Relaxed surfaces of BeCMg (P4/nmm)

Miller indices refer to the conventional cell with roughly a = 3.2 Å, c = 5.0 Å. A slab's termination, or an adsorbate's site, needn't be the most stable one. Unless it was free, the lattice is the bulk crystal's, which may come from another functional.

A (001) slab (6 Be, 6 C and 6 Mg atoms), relaxed in r2SCAN+rVV10:
18
Lattice="3.1959 0 0 0 3.1959 0 0 0 28.6075" pbc="T T F"
Mg 2.397 2.397 7.102
C 0.799 0.799 7.942
Be 2.397 0.799 8.986
Be 0.799 2.397 8.986
C 2.397 2.397 10.091
Mg 0.799 0.799 10.83
Mg 2.397 2.397 12.462
C 0.799 0.799 13.216
Be 2.397 0.799 14.304
Be 0.799 2.397 14.304
C 2.397 2.397 15.392
Mg 0.799 0.799 16.146
Mg 2.397 2.397 17.777
C 0.799 0.799 18.516
Be 2.397 0.799 19.622
Be 0.799 2.397 19.622
C 2.397 2.397 20.666
Mg 0.799 0.799 21.505
